Relaxed structures from a DFT study of gaseous ScCl3(SMe2); name: trichloro(dimethyl sulfide)scandium

They can include metastable forms and fragments. An ion may have rearranged or come apart. Learned potentials proposed many of the starting structures.

The neutral form of ScCl3(SMe2) (2 C, 3 Cl, 6 H, 1 S and 1 Sc atoms, singlet), relaxed in ωB97X-D3(BJ):
13
pbc="F F F"
Sc -1.17 -1.746 0.121
Cl -2.207 -1.962 -1.913
Cl 0.202 -3.378 0.968
Cl -2.144 -0.316 1.641
C -0.246 1.3 -1.102
S 0.708 -0.162 -0.668
C 1.429 0.321 0.908
H -0.933 1.565 -0.287
H 0.439 2.13 -1.323
H -0.823 1.047 -2.002
H 2.16 1.124 0.743
H 1.939 -0.565 1.309
H 0.645 0.643 1.606

The cation of ScCl3(SMe2) (2 C, 3 Cl, 6 H, 1 S and 1 Sc atoms, charge +1, doublet), relaxed in ωB97X-D3(BJ):
13
pbc="F F F"
Sc -1.44 -2.282 0.1
Cl -1.992 -2.048 -2.065
Cl 0.381 -3.42 0.762
Cl -1.847 -0.351 1.379
C -0.313 1.381 -1.037
S 0.308 -0.118 -0.317
C 1.385 0.392 0.999
H -0.742 2.022 -0.255
H 0.528 1.886 -1.537
H -1.074 1.09 -1.774
H 2.263 0.877 0.546
H 1.686 -0.518 1.535
H 0.857 1.088 1.665

The anion of ScCl3(SMe2) (2 C, 3 Cl, 6 H, 1 S and 1 Sc atoms, charge -1, doublet), relaxed in ωB97X-D3(BJ):
13
pbc="F F F"
Sc -1.374 -1.725 -0.259
Cl -3.015 -2.692 -1.746
Cl 0.406 -3.285 0.399
Cl -2.297 0.003 1.212
C 0.054 1.529 -0.963
S 0.719 -0.106 -0.63
C 1.352 0.16 1.033
H -0.714 1.777 -0.216
H 0.859 2.28 -0.967
H -0.415 1.492 -1.956
H 2.18 0.886 1.025
H 1.709 -0.819 1.381
H 0.535 0.5 1.686

The neutral form of ScCl2(SMe2) (2 C, 2 Cl, 6 H, 1 S and 1 Sc atoms, doublet), relaxed in ωB97X-D3(BJ):
12
pbc="F F F"
Sc 0.676 1.713 -1.413
Cl -1.247 3.058 -1.248
Cl 3.011 1.428 -1.367
C -1.592 -0.244 0.355
S -0.2 -0.68 -0.703
C 1.052 -1.135 0.512
H -2.374 0.151 -0.292
H -1.308 0.524 1.072
H -1.948 -1.138 0.867
H 1.197 -0.333 1.235
H 1.982 -1.292 -0.032
H 0.75 -2.054 1.013

The cation of ScCl2(SMe2) (2 C, 2 Cl, 6 H, 1 S and 1 Sc atoms, charge +1, singlet), relaxed in ωB97X-D3(BJ):
12
pbc="F F F"
Sc 0.61 1.568 -1.663
Cl -0.948 3.064 -1.143
Cl 2.722 1.755 -0.998
C -1.595 -0.231 0.368
S -0.207 -0.647 -0.712
C 1.072 -1.172 0.453
H -2.395 0.158 -0.261
H -1.301 0.514 1.105
H -1.924 -1.15 0.852
H 1.268 -0.393 1.188
H 1.973 -1.381 -0.123
H 0.725 -2.085 0.936

The anion of ScCl2(SMe2) (2 C, 2 Cl, 6 H, 1 S and 1 Sc atoms, charge -1, triplet), relaxed in ωB97X-D3(BJ):
12
pbc="F F F"
Sc -2.166 -0.184 -1.234
Cl -1.964 2.013 -0.188
Cl -1.115 -0.702 -3.37
C 1.246 0.234 -0.613
S 0.065 -1.01 -0.054
C -0.084 -0.51 1.667
H 0.847 1.229 -0.411
H 2.215 0.095 -0.128
H 1.342 0.099 -1.69
H -0.441 0.519 1.718
H 0.876 -0.616 2.177
H -0.821 -1.167 2.127
